Relaxed structures: amorphous SiO2/HfO2 with an oxide layer of 75% Ac and 25% Zr

Each slab has the added oxide between SiO2 below and HfO2 above. Learned potentials melted, quenched and relaxed it. DFT then relaxed only its middle, for up to 12 steps.

A slab (Ac6Hf24O109Si24Zr2), relaxed in r2SCAN:
165
Lattice="10.5 0 0 0 10.5 0 0 0 30" pbc="T T F"
O 3.56 4.599 5.31
O 1.228 3.155 5.513
O 5.62 2.829 5.637
O 6.222 5.467 5.565
O 1.014 5.761 5.663
O 0.452 0.403 5.908
O 6.392 0.08 6.021
Si 5.069 4.354 5.957
Si 2.032 4.522 5.962
O 8.871 6.285 5.978
O 6.923 8.059 6.086
O 0.21 8.219 6.168
Si 7.275 6.494 6.32
Si 0.953 1.858 6.474
Si 10.4 6.647 6.465
Si 6.131 1.59 6.589
Si 10.399 9.663 6.841
Si 7.186 9.444 6.9
O 8.786 9.761 7.011
O 2.431 1.623 7.084
O 7.603 1.926 7.148
O 10.278 2.245 7.528
O 4.848 4.446 7.564
O 2.263 4.556 7.574
O 5.017 1.381 7.742
O 8.531 4.134 7.904
O 7.056 6.276 7.911
Si 8.781 2.547 8.036
O 0.083 6.417 8.075
Si 3.51 1.493 8.276
O 0.661 9.747 8.286
O 6.623 9.384 8.436
Si 3.548 4.322 8.533
Si 7.683 5.137 8.842
O 3.064 0.186 9.085
O 3.448 2.837 9.18
O 9.132 8.172 9.206
Si 9.913 6.792 9.453
Si 1.837 9.643 9.484
O 8.454 2.264 9.566
O 3.152 5.514 9.61
Si 7.749 8.97 9.615
O 2.414 8.115 9.658
O 6.535 4.569 9.799
O 8.807 5.703 9.921
O 8.336 10.299 10.258
Si 2.296 6.656 10.421
O 0.605 6.566 10.539
O 7.123 7.969 10.666
Si 8.597 1.276 10.828
O 1.308 10.082 10.965
O 10.142 1.49 11.242
O 5.212 6.446 11.209
O 4.902 9.307 11.24
Si 5.864 4.924 11.286
Si 5.718 7.977 11.525
O 4.833 3.751 11.565
Ac 4.847 1.349 11.85
Si 0.895 0.788 12.019
O 7.544 1.534 12.005
O 2.614 6.46 11.987
O 2.155 1.778 12.324
O 7.023 4.951 12.434
Ac 9.332 5.487 12.724
O 6.276 7.94 13.055
O 0.329 0.579 13.536
O 10.106 3.446 13.571
Si 2.538 6.037 13.558
O 2.388 4.444 13.867
O 5.409 2.3 14.009
O 1.135 6.75 14.095
O 5.113 10.153 14.132
Zr 1.349 2.673 14.19
Ac 8.514 1.26 14.314
O 3.857 6.693 14.29
Si 6.14 8.91 14.337
O 7.623 9.454 14.72
O 8.408 5.68 14.817
Ac 6.037 4.621 14.857
O 2.556 1.352 15.339
Hf 4.522 1.212 15.37
O 5.733 7.866 15.542
O 7.802 3.094 15.611
Si 1.014 6.994 15.762
O 0.099 2.418 15.943
Si 4.042 7.292 15.892
O 0.334 8.434 16.067
Zr 9.265 4.23 16.346
O 0.051 5.826 16.32
O 2.481 6.783 16.326
Ac 8.409 7.767 16.477
O 3.747 8.858 16.508
O 4.707 2.958 16.557
O 4.77 6.006 16.724
Ac 0.918 0.268 17.093
O 5.364 0.515 17.061
O 7.75 5.391 17.248
O 8.981 10.196 17.317
Hf 4.549 9.509 18.201
Hf 4.739 2.177 18.317
O 3.395 0.618 18.605
O 9.497 3.962 18.553
Hf 4.707 5.691 18.658
O 3.626 7.46 18.712
O 9.405 6.991 18.811
O 6.555 9.418 18.773
O 6.675 1.7 18.939
O 3.511 3.976 18.884
Hf 8.203 0.27 19.008
O 10.085 1.221 19.178
O 6.14 4.254 19.219
Hf 8.079 5.432 19.206
O 6.375 6.805 19.163
O 1.231 8.916 19.964
Hf 9.906 2.875 20.219
Hf 10.072 7.846 20.429
O 8.525 9.264 20.388
Hf 2.828 7.806 20.462
Hf 6.663 8.248 20.457
O 4.66 8.89 20.537
Hf 6.686 2.855 20.591
O 4.621 2.45 20.716
O 1.271 3.338 20.665
Hf 3.13 3.888 20.82
O 8.282 4.065 20.796
O 4.081 5.853 20.811
O 8.18 1.449 20.973
O 1.187 6.547 21.021
O 8.157 6.726 21.031
O 2.901 2.511 22.617
O 6.404 2.514 22.614
O 9.895 2.517 22.618
O 2.917 7.76 22.61
O 6.411 7.763 22.61
O 9.903 7.765 22.616
O 2.91 5.233 22.809
O 6.41 5.235 22.812
O 9.91 5.239 22.82
O 2.906 10.485 22.806
O 6.41 10.488 22.805
O 9.908 10.487 22.808
Hf 1.157 1.101 23.099
Hf 4.658 1.102 23.094
Hf 8.158 1.106 23.097
Hf 1.162 6.348 23.099
Hf 4.661 6.351 23.096
Hf 8.158 6.354 23.102
Hf 2.908 3.764 24.202
Hf 6.406 3.765 24.202
Hf 9.905 3.766 24.206
Hf 2.912 9.013 24.195
Hf 6.411 9.016 24.194
Hf 9.909 9.017 24.2
O 1.151 2.469 24.572
O 4.657 2.471 24.569
O 8.151 2.473 24.575
O 1.161 4.911 24.632
O 4.656 4.914 24.628
O 8.156 4.916 24.631
O 1.167 7.719 24.566
O 4.665 7.722 24.567
O 8.155 7.724 24.574
O 1.159 10.16 24.625
O 4.659 10.164 24.619
O 8.161 10.166 24.622

A slab (Ac6Hf24O109Si24Zr2), relaxed in r2SCAN:
165
Lattice="10.5 0 0 0 10.5 0 0 0 30" pbc="T T F"
O 8.038 7.598 5.43
O 1.297 8.131 5.516
O 9.515 9.741 5.453
O 1.614 5.299 5.633
O 1.598 0.231 5.68
O 8.597 4.931 5.816
O 2.584 2.646 5.93
O 6.602 9.758 5.909
Si 0.568 9.525 6.013
Si 8.099 9.102 6.06
O 4.185 0.449 6.391
O 0.085 3.268 6.428
Si 1.607 3.85 6.438
Si 8.619 6.443 6.394
Si 1.216 6.733 6.356
Si 2.69 1.112 6.513
O 10.165 6.702 6.796
Si 9.147 3.828 6.891
Si 5.559 10.349 7.049
O 7.977 2.748 7.057
O 0.426 9.484 7.64
O 2.138 6.81 7.691
O 8.351 9.051 7.672
O 6.371 1.012 7.796
O 7.773 6.522 7.767
O 2.039 4.202 7.956
O 2.243 1.185 8.082
O 9.152 0.88 8.257
Si 7.746 1.691 8.253
O 5.19 9.317 8.281
O 9.245 4.48 8.4
Si 9.56 9.828 8.427
Si 2.451 5.575 8.704
Si 8.066 5.465 8.947
O 4.051 5.562 8.95
O 6.657 4.666 9.027
Si 2.495 0.983 9.691
O 7.517 2.297 9.729
Si 4.972 9.767 9.818
O 4.072 0.621 9.858
Si 5.388 5.258 9.882
O 1.561 5.524 10.024
O 9.476 9.503 9.984
O 8.487 6.079 10.349
O 1.627 10.214 10.262
O 6.421 10.192 10.396
O 2.134 2.292 10.528
O 5.991 6.553 10.658
Ac 10.407 3.373 10.844
O 4.333 8.687 10.839
O 5.389 3.934 10.901
Si 6.826 3.011 11.068
O 1.539 7.744 11.308
Si 7.439 6.706 11.489
Si 1.462 6.152 11.583
Si 1.487 9.32 11.631
Si 9.065 9.436 11.56
O 8.088 3.685 11.738
O 8.036 8.207 11.676
Si 6.558 0.251 11.919
O 6.118 1.813 11.934
O 0.062 5.498 11.992
O 8.162 0.157 12.197
O 2.757 5.554 12.326
O 0.009 9.567 12.29
Si 4.199 8.925 12.484
O 2.75 9.716 12.589
Ac 3.552 3.063 12.766
O 5.501 9.92 12.835
O 7.308 6.131 12.945
O 0.553 2.944 13.04
O 4.282 7.69 13.464
Ac 9.133 4.846 14.037
O 1.002 6.721 14.408
Zr 3.036 6.061 14.46
O 4.714 2.33 14.575
Si 1.104 2.88 14.615
O 7.555 2.929 14.633
O 4.784 5.005 14.559
O 2.112 1.605 14.662
O 2.138 4.163 14.676
O 9.022 7.792 14.782
Ac 6.583 7.64 15.124
Si 10.445 7.406 15.475
O 10.302 2.975 15.551
Hf 6.056 3.693 15.569
O 7.303 5.44 15.939
Hf 3.601 1.592 16.14
O 3.4 7.113 16.09
O 6.568 9.918 16.072
Ac 8.549 1.221 16.274
O 0.743 8.583 16.255
O 9.97 6.119 16.45
O 3.766 10.176 16.662
O 5.35 2.352 16.935
Zr 2.599 8.525 17.163
O 2.353 2.538 17.301
O 7.647 3.306 17.366
Hf 8.623 5.081 17.52
Hf 5.742 9.825 17.873
O 6.765 7.983 17.968
O 10.316 1.261 18.257
O 7.276 0.661 18.39
O 4.269 8.401 18.494
O 10.172 4.201 18.602
Hf 1.018 2.71 18.735
O 5.169 4.265 18.812
O 1.656 8.002 18.832
Hf 6.233 2.543 18.857
O 4.777 0.898 18.975
O 8.148 5.71 19.34
O 8.949 8.453 19.695
Hf 7.163 7.542 19.823
O 2.757 2.798 20.038
O 7.937 2.901 20.043
Ac 8.994 0.571 20.21
Hf 0.273 7.901 20.159
O 3.102 6.132 20.288
Hf 4.118 4.489 20.395
Hf 4.018 7.932 20.398
Hf 9.297 4.295 20.517
O 6.01 9.098 20.506
Hf 3.777 1.125 20.646
O 0.128 2.717 20.73
O 0.068 6.013 20.835
O 5.677 6.303 20.755
O 3.35 9.733 20.793
O 5.331 2.594 20.85
O 0.503 9.71 20.859
O 2.115 0.879 22.39
O 7.365 0.878 22.394
O 2.113 4.379 22.392
O 7.365 4.378 22.396
O 2.115 7.879 22.389
O 7.367 7.877 22.395
O 4.837 0.879 22.587
O 10.086 0.878 22.583
O 4.835 4.377 22.586
O 10.085 4.379 22.587
O 4.839 7.878 22.586
O 10.086 7.879 22.586
Hf 0.701 2.63 22.874
Hf 5.953 2.629 22.879
Hf 0.7 6.13 22.873
Hf 5.952 6.127 22.877
Hf 0.702 9.629 22.871
Hf 5.953 9.628 22.876
Hf 3.365 0.877 23.976
Hf 8.618 0.877 23.977
Hf 3.364 4.376 23.977
Hf 8.615 4.378 23.98
Hf 3.365 7.877 23.974
Hf 8.616 7.878 23.979
O 2.07 2.63 24.349
O 2.069 6.133 24.347
O 2.071 9.632 24.346
O 4.512 2.627 24.404
O 7.322 2.63 24.354
O 9.763 2.627 24.4
O 4.51 6.126 24.399
O 7.32 6.13 24.353
O 9.762 6.129 24.401
O 4.512 9.627 24.399
O 7.321 9.631 24.352
O 9.764 9.629 24.399

A slab (Ac6Hf24O109Si24Zr2), relaxed in r2SCAN:
165
Lattice="10.5 0 0 0 10.5 0 0 0 30" pbc="T T F"
O 6.117 7.909 5.518
O 3.55 8.438 5.457
O 8.722 7.001 5.689
O 0.806 8.001 5.651
O 2.307 5.9 5.898
O 5.354 0.035 6.116
Si 2.321 7.546 6.079
Si 4.986 8.916 6.143
O 6.654 5.325 6.159
Si 7.18 6.887 6.249
O 6.625 2.439 6.521
Si 10.06 7.42 6.555
Si 6.469 0.862 7.041
O 7.717 10.283 6.985
O 0.992 3.598 7.092
Si 6.401 3.985 7.102
Si 1.484 5.181 7.146
O 0.138 6.085 7.316
O 9.618 8.591 7.607
O 4.889 4.062 7.671
O 7.299 7.582 7.735
O 2.421 7.739 7.694
O 4.834 8.659 7.75
Si 8.091 9.01 7.972
O 7.447 4.266 8.301
Si 1.266 2.675 8.427
O 2.571 5.163 8.372
O 0.709 1.144 8.539
Si 3.432 8.661 8.544
O 2.777 10.134 8.537
O 2.889 2.609 8.618
O 6.251 1.048 8.666
Si 3.678 4.028 8.738
O 7.823 9.493 9.479
Si 1.453 10.481 9.498
O 0.693 3.586 9.736
O 0.977 8.888 9.718
Si 7.23 5.013 9.766
O 6.124 6.22 9.834
O 3.816 7.673 9.823
Si 7.151 0.447 9.896
O 8.711 5.652 9.935
O 4.145 4.764 10.117
O 8.305 1.397 10.388
Si 4.601 6.35 10.425
O 1.465 6.212 10.48
O 1.335 0.62 10.946
Si 1.191 4.662 10.895
Si 0.993 7.748 10.851
O 5.997 0.004 10.96
O 7.011 4.114 11.13
O 9.921 7.521 11.282
Si 9.218 6.027 11.402
O 4.173 1.863 11.572
O 2.287 3.823 11.722
O 10.313 4.85 11.846
Ac 10.02 1.901 11.902
Si 4.825 0.441 11.952
O 4.499 6.583 12.014
O 3.664 9.856 12.015
O 1.735 8.186 12.188
O 8.076 6.41 12.439
Si 3.546 3.068 12.504
Si 6.535 3.778 12.68
O 7.173 2.257 12.847
O 4.916 3.922 12.765
O 8.287 10.381 12.931
Hf 8.45 8.324 13.014
Si 2.625 9.207 13.076
O 5.604 0.347 13.436
Si 3.943 6.578 13.557
Si 7.191 0.863 13.667
O 2.633 5.728 13.833
O 2.97 2.506 13.863
O 7.164 4.474 13.973
O 3.605 8.198 13.971
O 10.006 8.188 14.033
O 1.84 10.136 14.084
O 9.878 1.995 14.284
O 7.229 8.135 14.504
O 5.134 6.297 14.58
Ac 0.728 6.313 15.207
O 7.387 0.81 15.258
Zr 6.974 6.104 15.348
Ac 10.295 10.212 15.422
O 8.936 5.581 15.547
Ac 5.382 9.404 15.606
Ac 8.789 3.204 15.973
Ac 2.898 2.566 16.16
O 0.763 8.204 16.641
O 1.163 4.336 16.702
O 6.562 4.583 16.692
O 1.079 1.193 16.766
O 6.127 7.558 16.901
O 4.933 0.813 17.14
O 9.911 9.942 18.331
O 7.512 2.628 18.432
O 10.114 2.844 18.463
O 10.27 6.22 18.514
O 2.24 6.409 18.51
O 2.208 2.703 18.639
Hf 0.775 8.085 18.573
O 2.038 9.814 18.64
O 7.009 9.773 18.639
Hf 0.761 1.031 18.743
Hf 6.058 1.153 18.726
Hf 0.942 4.547 18.691
Zr 6.43 4.507 18.65
O 7.654 6.241 18.657
Hf 6.282 7.761 18.852
O 4.973 3.103 19.003
O 5.14 5.936 19.325
O 4.487 8.324 19.61
Hf 8.652 9.834 20.022
O 4.579 0.832 20.065
Hf 8.822 2.768 20.112
Hf 8.976 6.261 20.141
Hf 3.381 6.466 20.077
O 9.873 8.132 20.149
Hf 3.43 2.637 20.165
Hf 3.268 9.791 20.169
O 9.876 1.017 20.321
O 10.052 4.492 20.359
O 7.45 4.431 20.541
O 2.466 4.561 20.455
O 2.08 1.06 20.598
O 7.356 1.079 20.562
O 2.114 8.044 20.618
O 7.395 8.023 20.599
O 3.317 2.793 22.247
O 8.566 2.79 22.246
O 3.318 6.282 22.246
O 8.566 6.287 22.245
O 3.32 9.783 22.241
O 8.572 9.785 22.245
O 0.787 2.786 22.437
O 6.037 2.787 22.44
O 0.788 6.285 22.437
O 6.038 6.285 22.442
O 0.792 9.786 22.444
O 6.043 9.784 22.434
Hf 1.904 1.037 22.727
Hf 7.155 1.037 22.722
Hf 1.907 4.536 22.728
Hf 7.156 4.536 22.728
Hf 1.907 8.034 22.724
Hf 7.158 8.035 22.728
Hf 4.569 2.785 23.833
Hf 9.818 2.786 23.831
Hf 4.569 6.284 23.834
Hf 9.82 6.285 23.831
Hf 4.572 9.783 23.826
Hf 9.819 9.784 23.833
O 3.272 1.038 24.197
O 5.714 1.033 24.247
O 8.52 1.039 24.199
O 3.273 4.543 24.207
O 8.524 4.543 24.204
O 3.276 8.036 24.196
O 8.526 8.037 24.203
O 0.463 1.037 24.255
O 0.467 4.533 24.254
O 5.718 4.532 24.258
O 0.469 8.033 24.254
O 5.719 8.037 24.254

A slab (Ac6Hf24O109Si24Zr2), relaxed in r2SCAN:
165
Lattice="10.5 0 0 0 10.5 0 0 0 30" pbc="T T F"
O 10.174 3.996 5.351
O 0.719 6.55 5.419
O 10.313 9.225 5.511
O 9.475 1.37 5.742
O 7.575 3.194 5.653
O 2.319 4.42 5.729
O 6.128 1.006 5.829
O 4.923 3.544 6.003
Si 0.816 5 5.983
Si 9.132 2.937 6.059
Si 0.765 8.012 6.122
O 2.261 8.677 6.182
Si 6.217 2.586 6.33
O 4.152 6.164 6.271
Si 10.264 0.127 6.396
O 5.412 8.695 6.405
Si 3.755 4.588 6.502
O 3.888 0.28 6.582
O 1.303 0.606 6.612
Si 5.433 10.312 6.723
Si 2.505 10.096 6.984
Si 4.936 7.294 7.148
O 0.504 5.069 7.581
O 6.242 6.45 7.595
O 9.269 3.171 7.663
O 0.287 7.834 7.667
O 9.679 10.195 7.859
O 6.409 2.52 7.955
O 8.171 8.088 8.016
O 3.454 4.271 8.066
O 6.099 10.469 8.206
Si 9.75 4.507 8.448
Si 9.619 8.668 8.416
O 4.032 7.667 8.452
O 8.523 5.543 8.575
Si 7.463 6.754 8.588
O 2.544 9.824 8.577
Si 6.594 1.3 9.016
Si 3.385 8.803 9.54
O 8.049 0.894 9.614
Si 3.277 4.443 9.653
O 10.246 4.189 9.936
O 2.139 5.61 9.919
O 9.658 9.018 9.954
O 6.94 7.039 10.074
Si 9.321 0.136 10.296
O 5.586 1.471 10.273
O 0.105 1.028 10.388
O 2.276 3.3 10.388
O 4.446 9.608 10.483
Si 1.141 4.519 10.622
O 4.582 4.641 10.598
O 2.254 8.261 10.586
Si 5.11 0.358 11.405
O 7.7 5.05 11.615
Si 7.099 6.562 11.598
O 8.914 10.127 11.842
O 0.825 4.903 12.141
Si 1.705 8.177 12.124
Ac 1.585 1.212 12.22
Si 4.848 4.999 12.185
O 5.58 6.456 12.235
O 0.081 8.011 12.232
O 7.725 2.365 12.289
O 6.302 10.298 12.341
O 4.027 1.034 12.402
O 8.002 7.6 12.414
Si 9.177 8.68 12.665
Si 7.499 3.879 12.754
O 2.385 6.899 12.817
O 5.832 3.979 13.01
O 2.1 9.444 13.014
O 3.488 4.797 13.05
Si 1.936 5.406 13.268
Zr 7.922 0.714 13.429
O 1.707 3.079 13.694
O 9.861 1.524 13.934
O 8.463 4.189 13.992
O 9.03 9.343 14.123
Hf 10.354 3.458 14.406
O 1.115 5.487 14.634
Ac 4.16 9.507 14.728
Ac 3.911 2.77 14.839
O 6.591 0.865 14.893
O 2.663 0.628 15.223
Ac 0.297 10.104 15.9
O 3.054 7.808 15.988
O 10.489 3.268 16.23
O 3.191 4.613 16.176
Zr 1.936 6.25 16.544
O 0.15 7.671 16.609
O 5.71 2.819 16.666
O 8.739 0.436 16.905
Hf 6.718 1.165 16.899
O 5.105 0.024 17.178
Ac 9.452 3.9 18.213
O 0.653 5.762 18.261
Ac 4.207 3.88 18.391
Hf 9.869 7.546 18.449
O 0.206 9.522 18.529
O 2.675 1.962 18.629
O 7.77 1.987 18.616
O 3.059 6.136 18.608
O 0.066 1.883 18.747
O 8.407 6.107 18.651
O 8.22 9.004 18.784
O 2.781 9.196 18.762
Hf 3.956 0.416 18.9
Hf 9.249 0.408 18.998
Hf 4.097 7.754 19.35
O 5.218 1.762 19.607
O 6.123 4.241 19.714
O 5.187 9.506 19.784
O 5.911 7.111 19.88
O 0.497 4.016 20.235
Hf 1.653 5.626 20.197
O 0.504 7.476 20.181
Hf 1.418 2.168 20.259
Hf 7.342 5.72 20.313
Hf 1.388 9.341 20.339
Hf 6.879 2.435 20.367
Hf 7.021 8.977 20.351
O 0.214 0.416 20.703
O 7.896 0.426 20.693
O 2.971 4.069 20.693
O 2.837 0.43 20.765
O 8.308 3.928 20.827
O 2.984 7.454 20.874
O 8.257 7.471 20.927
O 1.746 2.215 22.457
O 6.997 2.217 22.462
O 1.737 5.701 22.46
O 6.987 5.701 22.462
O 1.744 9.205 22.459
O 6.996 9.204 22.46
O 9.52 9.201 22.649
O 4.271 2.21 22.655
O 9.52 2.206 22.652
O 4.263 5.709 22.661
O 9.514 5.703 22.657
O 4.266 9.206 22.656
Hf 3.156 0.459 22.944
Hf 8.407 0.453 22.942
Hf 3.15 3.957 22.947
Hf 8.397 3.953 22.948
Hf 3.15 7.456 22.948
Hf 8.402 7.452 22.945
Hf 0.487 2.206 24.04
Hf 5.739 2.209 24.044
Hf 0.482 5.701 24.044
Hf 5.734 5.706 24.048
Hf 0.486 9.202 24.04
Hf 5.737 9.206 24.042
O 1.778 0.458 24.408
O 7.03 0.458 24.409
O 1.774 3.955 24.418
O 7.024 3.957 24.423
O 1.774 7.454 24.415
O 7.027 7.454 24.413
O 4.59 0.457 24.47
O 9.839 0.452 24.467
O 4.583 3.957 24.476
O 9.832 3.953 24.474
O 4.585 7.461 24.477
O 9.835 7.455 24.472

A slab (Ac6Hf24O109Si24Zr2), relaxed in r2SCAN:
165
Lattice="10.5 0 0 0 10.5 0 0 0 30" pbc="T T F"
O 3.506 0.895 5.29
O 6.03 0.002 5.417
O 0.724 1.404 5.44
O 8.492 1.073 5.518
O 3.828 8.836 5.729
Si 4.524 10.298 5.953
Si 2.151 1.126 6.173
Si 9.848 1.529 6.297
O 7.426 4.479 6.346
O 1.508 7.546 6.29
Si 7.138 0.727 6.363
O 4.62 3.964 6.402
O 1.972 4.996 6.499
O 9.909 5.659 6.58
O 9.697 3.078 6.704
Si 2.565 8.672 6.773
O 6.497 2.115 6.933
O 1.912 10.171 6.895
Si 6.124 3.7 7.005
Si 0.924 6.165 6.964
O 2.488 2.455 7.069
Si 3.104 3.962 7.069
Si 8.919 4.444 7.052
O 7.571 10.186 7.546
O 4.598 0.019 7.591
O 9.974 0.565 7.61
O 3.237 8.404 8.248
Si 8.942 10.105 8.429
O 6.092 4.233 8.548
O 3.309 4.565 8.534
O 0.801 6.593 8.533
O 8.658 4.427 8.671
O 9.435 8.549 8.663
Si 4.135 9.627 8.876
Si 4.701 4.544 9.493
Si 10.312 7.46 9.518
O 5.444 9.208 9.721
O 3.138 10.488 9.78
O 8.667 0.195 9.89
Si 8.726 5.011 10.139
O 9.104 6.567 10.104
O 4.726 6.006 10.248
O 4.574 3.48 10.726
O 7.259 4.827 10.803
O 0.665 7.998 10.796
O 9.797 4.311 11.149
Si 5.62 9.33 11.312
Si 3.008 0.274 11.355
Si 8.528 0.001 11.473
O 2.797 1.812 11.589
Si 4.683 6.467 11.813
O 7.025 9.935 11.814
O 5.464 7.887 11.993
O 1.751 10.035 11.988
O 4.448 10.246 11.989
O 8.7 1.48 12.052
Si 3.665 3.092 12.069
O 9.602 9.522 12.135
O 2.473 4.186 12.246
Si 0.608 8.89 12.187
Si 7.054 4.839 12.398
O 3.181 6.596 12.397
Si 9.822 4.758 12.722
O 5.618 5.481 12.725
O 8.402 5.574 13.002
O 7.142 3.358 13.056
O 0.583 5.672 13.097
Si 2.233 5.487 13.174
Si 8.415 2.341 13.364
O 4.349 2.831 13.472
O 9.684 3.385 13.613
O 0.941 8.368 13.664
O 8.003 1.536 14.658
O 2.553 5.316 14.731
Ac 5.613 9.599 14.665
O 3.795 8.14 14.765
Zr 2.176 9.377 15.089
O 3.657 0.267 15.189
O 1.001 0.468 15.524
O 7.785 9.142 15.483
Ac 3.15 2.565 15.635
O 6.237 6.239 15.702
Ac 7.304 4.021 15.804
O 8.802 5.91 16.073
Ac 9.384 0.431 16.484
Ac 4.086 6.431 16.497
Ac 0.465 6.1 16.609
Zr 7.609 7.512 16.596
O 5.214 3.436 16.822
O 1.955 8.342 16.849
O 9.077 2.926 16.985
O 1.986 4.136 17.142
O 5.584 8.441 17.08
O 9.48 8.236 17.33
O 7.19 2.117 18.697
O 3.612 2.268 18.688
O 7.239 4.66 18.68
O 10.467 4.913 18.734
O 7.378 7.39 18.719
O 3.976 4.86 18.804
Hf 2.06 8.96 18.825
O 0.242 10.116 18.767
O 3.843 10.051 18.779
O 0.385 2.335 18.86
Hf 5.482 3.338 18.877
Hf 8.981 3.314 18.917
O 7.401 9.893 18.893
Hf 2.031 3.524 19.026
O 3.533 7.518 19.096
Hf 5.55 8.735 19.081
Hf 9.124 8.635 19.272
O 0.718 7.545 19.419
Hf 7.242 0.844 20.326
Hf 3.742 0.893 20.338
Hf 7.282 5.96 20.277
Hf 0.317 0.917 20.377
Hf 0.1 5.942 20.424
Hf 3.971 6.009 20.385
O 9.001 1.929 20.467
O 5.461 1.977 20.484
O 5.626 7.209 20.48
O 8.967 7.154 20.637
O 2.062 2.035 20.689
O 2.021 4.971 20.667
O 2.037 9.918 20.743
O 8.963 4.63 20.804
O 5.574 4.672 20.783
O 5.536 9.962 20.796
O 9.115 9.956 20.862
O 0.287 0.595 22.479
O 3.782 0.593 22.483
O 7.286 0.594 22.485
O 0.289 5.844 22.475
O 3.774 5.844 22.475
O 7.278 5.843 22.471
O 0.288 3.317 22.678
O 3.785 3.317 22.676
O 7.29 3.318 22.673
O 0.282 8.569 22.671
O 3.781 8.568 22.676
O 7.283 8.568 22.668
Hf 2.036 4.435 22.963
Hf 5.535 4.434 22.957
Hf 9.039 4.432 22.96
Hf 2.031 9.685 22.964
Hf 5.533 9.685 22.967
Hf 9.034 9.685 22.963
Hf 0.288 1.846 24.067
Hf 3.787 1.848 24.067
Hf 7.288 1.85 24.067
Hf 0.282 7.099 24.06
Hf 3.779 7.096 24.061
Hf 7.281 7.098 24.056
O 2.034 0.554 24.439
O 5.536 0.555 24.44
O 9.041 0.555 24.437
O 2.032 5.805 24.437
O 5.529 5.804 24.426
O 9.032 5.807 24.427
O 2.038 2.997 24.494
O 5.539 2.997 24.486
O 9.037 2.998 24.493
O 2.028 8.248 24.49
O 5.534 8.245 24.488
O 9.029 8.247 24.487
